Relaxed point defects in BeCd3Te4 (I-42m)

Each is one defect in a periodic cell, named by the atoms that it adds and removes. Nearby atoms may have rearranged, and its site needn't be the most stable one. Unless it was free, the lattice is the bulk crystal's, which may come from another functional.

One Te vacancy (Be6Cd18Te23, charge +2), relaxed in r2SCAN:
47
Lattice="3.1688 -9.5065 -6.2838 3.1688 9.5065 -6.2838 9.5065 -3.1688 6.2838" pbc="T T T"
Cd 6.34 -3.194 -9.489
Cd 9.898 -0.291 -9.043
Cd 6.053 3.554 -9.045
Te 4.587 -4.604 -7.739
Te 8.022 -1.777 -7.694
Te 4.566 1.684 -7.698
Cd 6.747 -5.943 -6.638
Be 9.527 -3.153 -6.271
Be 3.223 -3.135 -6.286
Cd 6.356 0.022 -6.227
Cd 12.674 -0.019 -6.227
Be 9.499 3.161 -6.238
Cd 6.286 6.303 -6.222
Te 14.382 -4.612 -4.856
Te 8.166 -4.518 -4.754
Te 4.598 -1.726 -4.84
Te 10.912 -1.71 -4.847
Te 8.096 1.743 -4.835
Te 4.579 4.537 -4.843
Cd 12.623 -3.157 -3.178
Cd 3.134 0.026 -3.187
Cd 9.456 6.311 -3.196
Cd 9.59 -6.345 -3.137
Cd 6.336 -3.094 -3.139
Cd 9.495 0.007 -3.106
Cd 6.361 3.156 -3.141
Te 11.209 -11.238 -1.476
Te 1.438 -1.465 -1.471
Te 7.827 -7.697 -1.39
Te 11.287 -4.906 -1.424
Te 4.977 -4.849 -1.388
Te 7.761 -1.41 -1.403
Te 4.895 1.394 -1.446
Te 11.267 1.428 -1.445
Te 7.754 4.917 -1.43
Be 12.267 5.932 -0.42
Cd 9.498 -3.188 -0.013
Be 6.354 0.02 0.012
Be 12.65 -0.021 -0.015
Cd 9.472 3.122 -0.03
Te 11.305 -7.787 1.385
Te 7.768 -4.914 1.439
Te 4.867 -1.408 1.391
Te 11.231 -1.438 1.399
Te 7.764 1.406 1.447
Cd 9.5 -6.388 3.082
Cd 9.533 -0.034 3.104

One Te vacancy (Be6Cd18Te23, charge -2), relaxed in r2SCAN:
47
Lattice="3.1688 -9.5065 -6.2838 3.1688 9.5065 -6.2838 9.5065 -3.1688 6.2838" pbc="T T T"
Cd 6.409 -3.203 -9.24
Te 8.207 -1.523 -7.887
Te 4.748 1.852 -7.847
Te 4.692 -4.732 -7.518
Cd 6.338 0.014 -6.375
Be 9.495 -3.011 -6.349
Be 3.24 3.125 -6.328
Be 3.188 -3.244 -6.176
Be 15.551 -3.215 -6.186
Cd 6.309 -6.502 -5.749
Te 8.151 -4.435 -4.828
Te 4.62 -1.72 -4.805
Te 10.988 -1.704 -4.843
Te 8.08 1.772 -4.834
Te 4.578 4.609 -4.835
Te 14.298 -4.748 -4.747
Cd 3.39 -7.727 -4.507
Cd 6.333 -8.515 -3.828
Cd 9.466 -6.249 -3.082
Cd 3.178 -0.004 -3.052
Cd 9.509 0.01 -3.149
Cd 6.313 3.168 -3.131
Cd 6.292 -3.222 -3.031
Cd 12.694 -3.124 -3.027
Te 4.801 -5.035 -1.518
Te 11.147 -11.24 -1.446
Te 7.729 -7.724 -1.389
Te 11.292 -4.942 -1.353
Te 7.782 -1.418 -1.392
Te 11.261 1.424 -1.423
Te 4.897 1.484 -1.365
Te 7.742 4.939 -1.423
Te 1.36 -1.344 -1.297
Cd 3.222 -3.215 -0.052
Be 6.311 -6.225 -0.005
Be 6.297 -0.021 0.011
Cd 9.419 3.096 0.03
Cd 9.553 -9.357 0.08
Cd 9.52 -3.179 0.057
Te 4.755 -1.308 1.439
Te 7.769 -4.896 1.512
Te 11.291 -1.423 1.458
Te 7.706 1.392 1.534
Te 11.455 -7.908 1.605
Cd 6.221 -3.085 3.085
Cd 9.621 -6.366 3.163
Cd 9.56 0.003 3.214

One Te vacancy (Be6Cd18Te23, charge +1, atomic moments summing to 0.4 μB), relaxed in r2SCAN:
47
Lattice="3.1688 -9.5065 -6.2838 3.1688 9.5065 -6.2838 9.5065 -3.1688 6.2838" pbc="T T T"
Cd 6.356 -3.204 -9.48
Cd 10.083 -0.412 -8.936
Cd 5.943 3.728 -8.936
Te 4.565 -4.595 -7.747
Te 8.028 -1.77 -7.689
Te 4.571 1.691 -7.692
Cd 6.803 -5.889 -6.747
Cd 6.286 6.244 -6.375
Be 3.206 -3.139 -6.278
Be 9.521 -3.146 -6.262
Cd 6.354 0.02 -6.238
Be 9.515 3.172 -6.19
Te 10.921 -1.694 -4.86
Te 4.589 4.537 -4.855
Te 14.383 -4.611 -4.834
Te 8.164 -4.527 -4.769
Te 4.596 -1.733 -4.832
Te 8.09 1.743 -4.815
Cd 12.619 -3.137 -3.175
Cd 3.116 0.008 -3.176
Cd 9.582 -6.336 -3.129
Cd 6.35 -3.102 -3.141
Cd 9.512 0.003 -3.103
Cd 6.344 3.166 -3.124
Te 11.235 -11.259 -1.463
Te 1.402 -1.436 -1.461
Te 4.899 1.369 -1.451
Te 7.776 -7.632 -1.408
Te 5.055 -4.905 -1.413
Te 11.285 -4.896 -1.422
Te 7.773 -1.412 -1.406
Te 11.27 1.427 -1.431
Te 7.757 4.924 -1.419
Be 12.273 5.948 -0.377
Cd 9.459 -9.515 -0.077
Cd 9.479 -3.204 -0.009
Be 6.344 -0.005 0.018
Be 12.649 -0.034 -0.002
Cd 9.466 3.118 -0.014
Te 11.278 -7.815 1.337
Te 4.83 -1.443 1.33
Te 11.219 -1.445 1.404
Te 7.768 -4.909 1.49
Te 7.744 1.392 1.461
Cd 9.542 -6.406 3.087
Cd 6.266 -3.142 3.093
Cd 9.52 -0.045 3.115

One Te vacancy (Be6Cd18Te23, charge -3, atomic moments summing to 0.5 μB), relaxed in r2SCAN:
47
Lattice="3.1688 -9.5065 -6.2838 3.1688 9.5065 -6.2838 9.5065 -3.1688 6.2838" pbc="T T T"
Cd 6.328 -3.105 -9.313
Te 8.151 -1.567 -7.778
Te 4.703 1.927 -7.787
Te 4.681 -4.594 -7.57
Be 9.503 -3.028 -6.298
Cd 6.285 0.08 -6.349
Be 3.184 3.121 -6.287
Be 3.169 -3.197 -6.207
Cd 6.351 -6.533 -5.585
Cd 4.126 -8.102 -5.055
Te 14.276 -4.64 -4.812
Te 8.165 -4.42 -4.776
Te 4.611 -1.694 -4.791
Te 10.985 -1.659 -4.833
Te 8.068 1.796 -4.819
Te 4.538 4.64 -4.823
Cd 6.189 -8.862 -3.367
Cd 9.486 -6.237 -3.052
Cd 9.49 0.031 -3.125
Cd 6.267 3.185 -3.123
Cd 6.262 -3.219 -3.022
Cd 12.717 -3.039 -3.023
Cd 3.154 0.013 -3.04
Te 11.097 -11.251 -1.537
Te 4.812 -5.069 -1.53
Te 11.291 -4.865 -1.352
Te 1.324 -1.438 -1.412
Te 7.758 -1.412 -1.382
Te 11.23 1.449 -1.403
Te 7.718 4.954 -1.429
Te 7.824 -7.701 -1.302
Te 4.881 1.489 -1.348
Cd 3.203 -3.247 -0.1
Be 12.374 6.26 -0.094
Be 6.328 -6.223 0.008
Be 6.275 -0.015 0.009
Cd 9.651 -9.384 0.114
Cd 9.497 -3.161 0.08
Cd 9.396 3.135 0.061
Te 4.716 -1.326 1.393
Te 7.757 -4.905 1.523
Te 11.235 -1.385 1.508
Te 7.674 1.405 1.53
Te 11.53 -7.917 1.588
Cd 6.172 -3.08 3.026
Cd 9.64 -6.463 3.067
Cd 9.536 0.09 3.27

One interstitial Te atom (Be6Cd18Te25, charge -2), loosely relaxed in r2SCAN:
49
Lattice="3.1688 -9.5065 -6.2838 3.1688 9.5065 -6.2838 9.5065 -3.1688 6.2838" pbc="T T T"
Cd 6.1 -3.054 -9.535
Cd 9.553 -0.058 -9.37
Cd 6.33 3.033 -9.421
Te 8.065 -1.81 -7.74
Te 4.542 1.655 -7.722
Te 4.82 -4.68 -7.388
Be 9.537 -3.139 -6.252
Cd 6.362 -0.041 -6.326
Be 9.479 3.114 -6.27
Cd 6.171 6.226 -6.336
Be 3.228 -3.172 -6.165
Cd 6.66 -6.311 -6.104
Te 14.826 -4.181 -5.162
Te 4.835 -7.98 -4.823
Te 4.692 -1.756 -4.798
Te 11 -1.763 -4.818
Te 8.055 1.699 -4.834
Te 4.468 4.568 -4.837
Te 8.326 -4.587 -4.697
Te 12.616 -6.21 -3.672
Cd 3.145 0.082 -3.365
Cd 12.737 -3.385 -3.196
Cd 6.355 -3.327 -3.163
Cd 6.305 3.19 -3.16
Cd 9.478 -0.079 -3.126
Cd 9.783 -6.393 -3.025
Te 1.533 -1.356 -1.589
Te 4.834 1.38 -1.563
Te 11.368 -11.044 -1.546
Te 7.688 -1.541 -1.484
Te 11.225 1.418 -1.473
Te 7.742 4.944 -1.451
Te 7.812 -7.767 -1.404
Te 4.871 -4.991 -1.427
Te 11.12 -4.742 -0.936
Be 6.032 -0.275 -0.196
Be 0.338 0.308 -0.195
Cd 9.41 3.106 -0.084
Cd 9.566 -9.504 0.042
Be 12.618 -0.033 -0.033
Cd 9.304 -3.062 0.285
Te 7.298 1.084 1.185
Te 4.731 -1.621 1.383
Te 11.285 -7.786 1.537
Te 11.133 -1.247 1.47
Te 7.611 -4.953 1.554
Cd 9.495 -6.31 3.148
Cd 9.432 0.398 3.069
Cd 6.347 -3.057 3.226

One interstitial Te atom (Be6Cd18Te25, charge -1, atomic moments summing to 0.6 μB), loosely relaxed in r2SCAN:
49
Lattice="3.1688 -9.5065 -6.2838 3.1688 9.5065 -6.2838 9.5065 -3.1688 6.2838" pbc="T T T"
Te 5.671 -0.664 -10.643
Cd 6.264 -3.147 -9.382
Cd 6.35 3.008 -9.429
Te 8.149 -1.764 -7.669
Te 4.532 1.747 -7.638
Te 4.668 -4.618 -7.519
Cd 6.622 -6.223 -6.271
Be 9.571 -3.15 -6.254
Cd 6.326 -0.048 -6.323
Be 9.511 3.106 -6.314
Cd 6.225 6.221 -6.321
Be 3.179 -3.167 -6.148
Te 4.882 -7.908 -4.926
Te 11.027 -1.751 -4.865
Te 8.068 1.694 -4.883
Te 8.291 -4.582 -4.76
Te 4.649 -1.767 -4.781
Te 4.442 4.603 -4.85
Te 12.781 -5.833 -4.155
Cd 6.265 3.146 -3.268
Cd 6.352 -3.329 -3.164
Cd 9.463 -0.108 -3.202
Cd 3.109 0.004 -3.225
Cd 12.643 3.145 -3.151
Cd 6.377 -9.495 -3.104
Cd 9.878 -6.306 -3.137
Cd 9.496 6.381 -3.089
Cd 12.523 -3.219 -2.98
Te 7.656 4.911 -1.55
Te 11.304 -11.186 -1.469
Te 7.864 -7.713 -1.476
Te 7.703 -1.539 -1.484
Te 1.426 -1.439 -1.488
Te 4.887 1.371 -1.538
Te 11.195 1.36 -1.515
Te 4.878 -4.995 -1.436
Te 11.117 -4.821 -1.003
Cd 9.071 2.795 -0.37
Be 6.098 -0.266 -0.14
Be 0.227 0.182 -0.092
Cd 9.554 -9.467 -0.008
Be 12.575 -0.011 0.014
Cd 9.318 -3.096 0.246
Te 7.43 1.069 1.311
Te 4.753 -1.589 1.405
Te 11.284 -7.812 1.532
Te 7.638 -4.972 1.522
Te 11.156 -1.338 1.497
Cd 9.469 0.246 3.141

Te in place of one Cd atom (Be6Cd17Te25, charge +1, atomic moments summing to 0.6 μB), relaxed in r2SCAN:
48
Lattice="3.1688 -9.5065 -6.2838 3.1688 9.5065 -6.2838 9.5065 -3.1688 6.2838" pbc="T T T"
Be 6.339 -0.01 -12.534
Cd 6.336 -3.185 -9.365
Te 4.581 -4.645 -7.72
Te 8.278 -1.911 -7.709
Te 4.449 1.949 -7.711
Te 6.092 -0.254 -6.478
Cd 6.318 -6.396 -6.282
Be 9.62 -3.284 -6.197
Cd 12.66 -0.044 -6.248
Te 8.087 -4.659 -4.866
Te 8.162 1.857 -4.893
Te 4.591 -8.11 -4.795
Te 14.453 -4.587 -4.781
Te 4.431 -1.892 -4.81
Te 10.943 -1.775 -4.787
Te 4.597 4.646 -4.828
Cd 9.52 -6.397 -3.165
Cd 6.425 -3.189 -3.161
Cd 9.501 0.048 -3.183
Cd 6.342 3.176 -3.168
Cd 6.39 -9.486 -3.121
Cd 3.222 -6.312 -3.126
Cd 12.704 -3.173 -3.088
Cd 3.116 0.08 -3.126
Te 11.231 -4.932 -1.458
Te 7.762 -1.384 -1.487
Te 4.924 1.43 -1.469
Te 11.238 1.481 -1.465
Te 7.808 4.888 -1.45
Te 11.249 -11.262 -1.394
Te 7.799 -7.763 -1.408
Te 4.934 -4.852 -1.448
Te 1.435 -1.405 -1.425
Be 12.585 -6.439 -0.087
Be 6.41 -6.252 -0.054
Cd 9.514 -3.127 -0.062
Cd 3.181 -3.13 0.015
Be 6.331 0.002 -0.028
Cd 9.538 3.193 0.032
Be 12.586 0.138 0.076
Te 7.795 -4.857 1.414
Te 4.93 -1.411 1.441
Te 11.22 -1.395 1.421
Te 7.773 1.407 1.403
Te 11.239 -7.778 1.461
Cd 9.513 -6.281 3.131
Cd 6.362 -3.148 3.141
Cd 9.451 -0.027 3.145

Te in place of one Be atom (Be5Cd18Te25, charge +1, atomic moments summing to 0.6 μB), relaxed in r2SCAN:
48
Lattice="3.1688 -9.5065 -6.2838 3.1688 9.5065 -6.2838 9.5065 -3.1688 6.2838" pbc="T T T"
Cd 6.493 -3.29 -9.247
Te 8.16 -1.711 -7.686
Te 4.631 1.786 -7.681
Te 4.62 -4.62 -7.643
Be 3.182 -3.152 -6.282
Be 9.554 -3.147 -6.267
Cd 6.388 0.023 -6.29
Be 3.174 3.193 -6.29
Cd 6.404 -6.316 -6.211
Cd 12.572 0.137 -6.181
Cd 6.428 6.206 -6.229
Te 4.663 -1.749 -4.9
Te 8.138 -4.548 -4.835
Te 10.948 -1.718 -4.814
Te 8.098 1.762 -4.837
Te 4.602 4.586 -4.833
Te 4.685 -8.009 -4.743
Te 14.087 -4.936 -4.426
Cd 3.35 0.122 -3.282
Cd 12.65 3.055 -3.252
Cd 6.374 -3.143 -3.15
Cd 6.403 -9.485 -3.099
Cd 3.199 -6.307 -3.094
Cd 9.52 -6.301 -3.126
Cd 9.497 0.017 -3.122
Cd 6.377 3.187 -3.131
Cd 12.542 -3.055 -2.952
Te 1.782 -1.701 -1.767
Te 10.968 -10.862 -1.741
Te 7.761 -7.692 -1.418
Te 4.987 -4.912 -1.444
Te 7.765 -1.412 -1.426
Te 11.252 1.45 -1.426
Te 4.931 1.473 -1.431
Te 7.791 4.943 -1.426
Te 11.197 -4.913 -1.348
Te 12.232 5.911 -0.353
Be 6.342 -6.322 0.018
Cd 9.453 -3.156 0.042
Be 6.298 -0.024 -0.037
Cd 9.382 3.066 -0.039
Te 11.319 -7.8 1.41
Te 4.834 -1.401 1.369
Te 11.258 -1.407 1.397
Te 7.662 1.404 1.428
Te 7.744 -4.906 1.471
Cd 6.223 -3.155 3.038
Cd 9.635 0.186 3.008

Cd in place of one Te atom (Be6Cd19Te23, charge +2), relaxed in r2SCAN:
48
Lattice="3.1688 -9.5065 -6.2838 3.1688 9.5065 -6.2838 9.5065 -3.1688 6.2838" pbc="T T T"
Cd 7.256 0.905 -10.731
Cd 6.339 -3.208 -9.44
Cd 9.656 -0.065 -9.232
Cd 6.271 3.309 -9.229
Te 4.577 -4.622 -7.712
Te 8.035 -1.75 -7.701
Te 4.584 1.701 -7.702
Cd 6.712 -5.985 -6.576
Be 3.204 -3.16 -6.258
Be 9.536 -3.139 -6.265
Cd 6.336 0.005 -6.218
Cd 12.653 0.002 -6.22
Be 9.505 3.168 -6.231
Cd 6.294 6.28 -6.221
Te 14.355 -4.635 -4.845
Te 8.158 -4.503 -4.755
Te 4.588 -1.742 -4.82
Te 10.918 -1.712 -4.827
Te 8.088 1.736 -4.828
Te 4.572 4.541 -4.827
Cd 3.134 0.025 -3.175
Cd 12.677 3.112 -3.172
Cd 9.447 6.33 -3.163
Cd 9.556 -6.336 -3.118
Cd 12.606 -3.157 -3.127
Cd 6.321 -3.114 -3.108
Cd 9.477 -0.001 -3.099
Cd 6.353 3.147 -3.134
Te 11.216 -11.222 -1.447
Te 7.8 -7.712 -1.39
Te 4.955 -4.88 -1.386
Te 11.268 -4.927 -1.398
Te 1.442 -1.456 -1.442
Te 7.749 -1.417 -1.387
Te 4.89 1.391 -1.429
Te 11.259 1.421 -1.436
Te 7.744 4.917 -1.419
Be 12.281 5.954 -0.385
Cd 9.42 3.076 -0.054
Cd 9.485 -3.194 0.005
Be 6.325 -0.004 0.032
Be 12.655 -0.009 -0.007
Te 11.313 -7.814 1.431
Te 4.836 -1.405 1.429
Te 11.237 -1.441 1.398
Te 7.763 -4.913 1.469
Te 7.731 1.395 1.473
Cd 9.535 -0.034 3.104

Cd in place of one Te atom (Be6Cd19Te23, charge -2), relaxed in r2SCAN:
48
Lattice="3.1688 -9.5065 -6.2838 3.1688 9.5065 -6.2838 9.5065 -3.1688 6.2838" pbc="T T T"
Cd 6.35 -3.141 -9.284
Cd 6.778 2.509 -9.076
Te 8.207 -1.575 -7.848
Te 4.715 -4.718 -7.597
Te 4.495 1.695 -7.567
Be 9.474 -3.077 -6.346
Cd 6.369 -0.093 -6.292
Be 3.222 -3.336 -6.229
Cd 12.772 -0.034 -6.193
Cd 6.268 6.426 -6.238
Cd 6.495 -6.747 -5.894
Cd 4.138 -8.148 -5.312
Te 14.347 -4.68 -4.863
Te 8.136 -4.529 -4.882
Te 4.598 -1.811 -4.808
Te 10.94 -1.744 -4.822
Te 8.118 1.732 -4.85
Te 4.532 4.622 -4.824
Cd 6.12 -8.331 -3.388
Cd 12.794 2.953 -3.23
Cd 6.345 3.185 -3.205
Cd 9.502 -6.266 -3.124
Cd 6.343 -3.256 -3.111
Cd 12.685 -3.196 -3.11
Cd 3.159 -0.036 -3.122
Cd 9.468 -0.04 -3.1
Te 11.049 -11.294 -1.62
Te 1.318 -1.483 -1.527
Te 5.014 1.368 -1.546
Te 7.724 4.929 -1.457
Te 11.316 -4.993 -1.361
Te 7.768 -1.514 -1.369
Te 11.212 1.41 -1.416
Te 7.874 -7.684 -1.279
Te 4.896 -4.863 -1.289
Be 12.362 6.198 -0.268
Be 6.267 -0.071 -0.01
Cd 9.41 3.134 0.028
Be 6.406 -6.257 0.082
Cd 9.537 -3.254 0.055
Be 12.59 -0.01 0.075
Te 11.187 -1.429 1.516
Te 4.612 -1.161 1.471
Te 7.685 1.387 1.461
Te 11.512 -8.054 1.572
Te 7.775 -4.908 1.575
Cd 6.064 -3.052 2.953
Cd 9.486 0.065 3.229

Cd in place of one Te atom (Be6Cd19Te23, charge -4), relaxed in r2SCAN:
48
Lattice="3.1688 -9.5065 -6.2838 3.1688 9.5065 -6.2838 9.5065 -3.1688 6.2838" pbc="T T T"
Cd 6.328 -3.101 -9.339
Te 4.625 -4.553 -7.656
Te 8.195 -1.728 -7.712
Te 4.618 1.872 -7.673
Cd 6.386 0.027 -6.402
Be 9.491 -3.19 -6.246
Cd 6.289 6.355 -6.24
Cd 5.899 -6.684 -5.538
Cd 4.051 -8.618 -4.872
Te 14.306 -4.71 -4.915
Te 8.121 -4.619 -4.857
Te 4.63 -1.698 -4.857
Te 10.994 -1.735 -4.864
Te 8.114 1.773 -4.846
Te 4.541 4.588 -4.799
Cd 6.164 -8.983 -3.311
Cd 3.695 -6.512 -3.317
Cd 6.371 -3.214 -3.174
Cd 9.542 -0.007 -3.171
Cd 9.457 -6.308 -3.077
Cd 12.81 -3.065 -3.135
Cd 3.213 -0.005 -3.066
Cd 6.271 3.076 -3.107
Te 11.174 -11.32 -1.523
Te 11.291 -4.826 -1.469
Te 1.363 -1.529 -1.527
Te 7.793 -1.426 -1.454
Te 11.222 1.416 -1.41
Te 7.732 4.874 -1.448
Te 7.846 -7.762 -1.283
Te 4.958 -4.837 -1.333
Te 4.865 1.443 -1.34
Be 12.463 6.105 -0.235
Be 12.674 -6.277 -0.054
Be 6.41 -6.278 0.038
Cd 9.508 -3.175 0.013
Be 6.271 -0.085 -0.047
Cd 9.669 -9.491 0.077
Be 12.62 -0.05 0.06
Cd 9.355 3.059 0.087
Te 11.385 -7.726 1.426
Te 4.839 -1.403 1.413
Te 7.774 -4.905 1.49
Te 11.201 -1.429 1.527
Te 7.639 1.322 1.504
Cd 9.548 -6.458 3.044
Cd 6.224 -3.127 3.062
Cd 9.505 0.068 3.256

Cd in place of one Te atom (Be6Cd19Te23, charge -3, atomic moments summing to 0.5 μB), relaxed in r2SCAN:
48
Lattice="3.1688 -9.5065 -6.2838 3.1688 9.5065 -6.2838 9.5065 -3.1688 6.2838" pbc="T T T"
Cd 6.326 -3.119 -9.377
Cd 6.881 2.638 -9.343
Te 4.643 -4.573 -7.686
Te 8.144 -1.715 -7.715
Te 4.576 1.78 -7.64
Be 3.176 -3.22 -6.279
Be 9.533 -3.14 -6.276
Cd 6.338 -0.03 -6.296
Cd 6.299 6.39 -6.26
Cd 6.258 -6.495 -5.768
Cd 4.307 -8.277 -5.337
Te 14.333 -4.655 -4.887
Te 8.185 -4.525 -4.801
Te 4.589 -1.758 -4.809
Te 10.985 -1.715 -4.838
Te 8.116 1.743 -4.845
Te 4.555 4.601 -4.826
Cd 6.313 3.128 -3.152
Cd 5.865 -8.899 -3.15
Cd 9.476 -6.334 -3.076
Cd 6.34 -3.219 -3.117
Cd 12.726 -3.14 -3.102
Cd 3.17 -0.01 -3.066
Cd 9.497 -0.027 -3.116
Te 11.115 -11.317 -1.571
Te 1.328 -1.534 -1.539
Te 7.746 4.907 -1.457
Te 11.274 -4.909 -1.392
Te 7.757 -1.456 -1.389
Te 4.928 1.434 -1.428
Te 11.231 1.42 -1.419
Te 7.816 -7.765 -1.314
Te 4.927 -4.877 -1.327
Be 12.44 6.151 -0.229
Be 6.416 -6.281 0.049
Cd 9.503 -3.203 0.045
Be 6.247 -0.052 -0.006
Cd 9.637 -9.489 0.054
Be 12.616 -0.029 0.052
Cd 9.41 3.112 0.057
Te 11.484 -7.934 1.498
Te 7.769 -4.92 1.526
Te 11.206 -1.428 1.513
Te 4.688 -1.256 1.461
Te 7.675 1.368 1.479
Cd 9.614 -6.527 3.006
Cd 6.148 -3.07 2.986
Cd 9.491 0.049 3.238

Be in place of one Te atom (Be7Cd18Te23, charge +2), relaxed in r2SCAN:
48
Lattice="3.1688 -9.5065 -6.2838 3.1688 9.5065 -6.2838 9.5065 -3.1688 6.2838" pbc="T T T"
Cd 6.404 -3.275 -9.459
Be 6.486 0.303 -9.328
Te 4.74 1.679 -7.861
Te 4.595 -4.624 -7.771
Te 8.064 -1.63 -7.831
Cd 6.759 -5.943 -6.635
Be 9.596 -3.076 -6.259
Be 3.195 3.224 -6.3
Be 3.209 -3.232 -6.244
Cd 6.348 -0.028 -6.183
Te 10.972 -1.652 -4.855
Te 8.128 1.758 -4.872
Te 4.663 4.585 -4.915
Te 8.183 -4.44 -4.803
Te 4.601 -1.766 -4.834
Te 14.745 -4.25 -4.634
Cd 3.781 -6.7 -3.262
Cd 5.873 -8.911 -3.232
Cd 3.174 0.05 -3.226
Cd 6.402 3.179 -3.18
Cd 9.497 -6.323 -3.123
Cd 12.507 -3.177 -3.101
Cd 6.332 -3.118 -3.089
Cd 9.47 0.01 -3.109
Te 11.228 -11.197 -1.538
Te 1.471 -1.44 -1.532
Te 4.927 1.43 -1.486
Te 11.341 1.464 -1.505
Te 7.798 5.011 -1.474
Te 7.771 -7.756 -1.437
Te 11.26 -4.982 -1.388
Te 4.944 -4.889 -1.415
Te 7.737 -1.39 -1.372
Be 12.393 6.061 -0.459
Cd 9.257 2.916 -0.308
Cd 9.579 -9.432 0.023
Be 6.409 -6.284 -0.01
Cd 9.482 -3.196 -0.023
Cd 3.227 -3.105 0.015
Be 6.255 -0.004 0.054
Te 11.301 -1.427 1.308
Te 11.525 -7.993 1.504
Te 7.781 -4.89 1.485
Te 4.649 -1.17 1.517
Te 7.716 1.412 1.458
Cd 9.668 -6.413 2.976
Cd 6.243 -3.012 2.98
Cd 9.577 -0.037 3.023

Be in place of one Te atom (Be7Cd18Te23, charge +4), relaxed in r2SCAN:
48
Lattice="3.1688 -9.5065 -6.2838 3.1688 9.5065 -6.2838 9.5065 -3.1688 6.2838" pbc="T T T"
Cd 6.287 -3.405 -9.621
Be 5.955 -0.291 -9.11
Te 7.758 -1.471 -8.072
Te 4.813 1.533 -8.012
Te 4.607 -4.621 -7.754
Cd 6.797 -5.914 -6.667
Be 3.271 -3.092 -6.342
Be 9.875 -3.381 -6.007
Cd 6.391 0.077 -6.034
Te 14.446 -4.509 -4.851
Te 10.914 -1.549 -4.928
Te 4.715 4.522 -4.935
Te 8.177 -4.464 -4.773
Te 4.615 -1.708 -4.849
Te 8.159 1.822 -4.828
Cd 12.404 -3.143 -3.254
Cd 9.582 -6.318 -3.162
Cd 3.194 0.074 -3.197
Cd 6.368 -3.021 -3.13
Cd 9.486 0.072 -3.075
Cd 6.393 3.141 -3.104
Cd 3.072 -5.926 -2.953
Cd 6.717 -9.615 -2.947
Te 11.271 -11.204 -1.524
Te 1.486 -1.414 -1.51
Te 11.339 1.507 -1.502
Te 7.829 4.975 -1.48
Te 7.846 -7.668 -1.421
Te 11.285 -4.894 -1.448
Te 5.031 -4.82 -1.429
Te 7.797 -1.364 -1.408
Te 4.931 1.418 -1.441
Be 12.356 6.012 -0.464
Cd 9.598 -9.464 -0.059
Cd 9.498 -3.167 -0.058
Cd 9.407 3.051 -0.136
Be 6.376 -6.301 -0.002
Cd 3.184 -3.139 -0.039
Be 6.39 0.051 0.003
Be 12.483 0.224 0.154
Te 11.342 -7.733 1.316
Te 4.909 -1.385 1.349
Te 11.286 -1.444 1.339
Te 7.8 -4.886 1.402
Te 7.785 1.431 1.455
Cd 9.59 -6.3 3.009
Cd 6.371 -3.121 3.024
Cd 9.589 -0.029 3.046

Be in place of one Te atom (Be7Cd18Te23, charge -4), loosely relaxed in r2SCAN:
48
Lattice="3.1688 -9.5065 -6.2838 3.1688 9.5065 -6.2838 9.5065 -3.1688 6.2838" pbc="T T T"
Cd 6.336 -3.088 -9.333
Te 4.616 -4.541 -7.668
Te 8.183 -1.72 -7.69
Te 4.614 1.852 -7.658
Cd 6.366 0.011 -6.357
Be 9.491 -3.187 -6.231
Be 3.14 3.156 -6.221
Cd 5.846 -6.793 -5.751
Be 4.285 -8.352 -4.929
Te 8.063 -4.66 -4.914
Te 14.455 -4.552 -4.855
Te 4.609 -1.716 -4.852
Te 10.991 -1.721 -4.849
Te 8.114 1.773 -4.846
Te 4.577 4.629 -4.801
Cd 5.913 -9.142 -3.493
Cd 3.552 -6.73 -3.464
Cd 6.351 -3.267 -3.178
Cd 9.411 -6.339 -3.118
Cd 12.78 -3.082 -3.109
Cd 3.225 0.009 -3.069
Cd 9.556 0.017 -3.148
Cd 6.326 3.146 -3.108
Te 11.245 -4.86 -1.481
Te 7.792 -1.451 -1.479
Te 11.238 -11.257 -1.445
Te 7.726 -7.824 -1.429
Te 4.878 -4.941 -1.443
Te 1.412 -1.438 -1.444
Te 4.931 1.455 -1.382
Te 11.249 1.461 -1.4
Te 7.787 4.917 -1.424
Be 6.325 -0.055 -0.051
Cd 9.592 -9.414 0.012
Be 6.382 -6.306 -0.037
Be 12.646 -6.297 -0.044
Cd 9.509 -3.174 0.015
Cd 3.216 -3.144 0.004
Be 0.059 0.054 -0.02
Cd 9.5 3.199 0.147
Te 11.329 -7.721 1.45
Te 4.903 -1.383 1.426
Te 7.753 -4.914 1.454
Te 11.213 -1.416 1.515
Te 7.714 1.392 1.454
Cd 9.576 -6.344 3.104
Cd 6.319 -3.082 3.111
Cd 9.492 0.081 3.237

Be in place of one Te atom (Be7Cd18Te23, charge +1, atomic moments summing to 0.5 μB), loosely relaxed in r2SCAN:
48
Lattice="3.1688 -9.5065 -6.2838 3.1688 9.5065 -6.2838 9.5065 -3.1688 6.2838" pbc="T T T"
Be 6.401 0.583 -9.455
Cd 6.484 -3.253 -9.357
Te 4.88 1.778 -7.939
Te 4.626 -4.588 -7.745
Te 8.188 -1.71 -7.73
Be 3.189 -3.197 -6.288
Cd 6.396 -0.038 -6.256
Be 3.186 3.25 -6.283
Be 9.598 -3.145 -6.242
Cd 6.212 -6.287 -6.013
Te 4.624 -1.742 -4.856
Te 4.656 4.598 -4.896
Te 8.147 -4.504 -4.824
Te 11.001 -1.694 -4.847
Te 8.086 1.782 -4.836
Te 14.828 -4.219 -4.61
Cd 4.276 -6.58 -3.816
Cd 5.858 -9.035 -3.232
Cd 9.477 -0.009 -3.155
Cd 3.26 0.076 -3.194
Cd 9.468 -6.288 -3.1
Cd 6.368 -3.133 -3.099
Cd 6.305 3.145 -3.099
Cd 12.591 -3.107 -3.044
Te 11.233 -11.212 -1.56
Te 1.472 -1.449 -1.575
Te 4.912 -4.934 -1.493
Te 11.349 1.445 -1.527
Te 7.743 -7.779 -1.439
Te 11.256 -4.921 -1.402
Te 7.709 -1.344 -1.385
Te 7.818 4.944 -1.449
Te 4.794 1.531 -1.329
Be 12.409 6.053 -0.468
Cd 9.231 2.825 -0.313
Cd 9.579 -9.437 0.014
Be 6.367 -6.287 -0.032
Cd 3.217 -3.152 -0.047
Cd 9.472 -3.141 -0.039
Be 6.196 0.024 0.04
Te 11.323 -1.42 1.326
Te 7.767 -4.879 1.44
Te 11.506 -7.946 1.462
Te 4.641 -1.232 1.498
Te 7.686 1.388 1.496
Cd 9.644 -6.402 2.937
Cd 6.223 -3.056 2.996
Cd 9.615 0.014 3.059
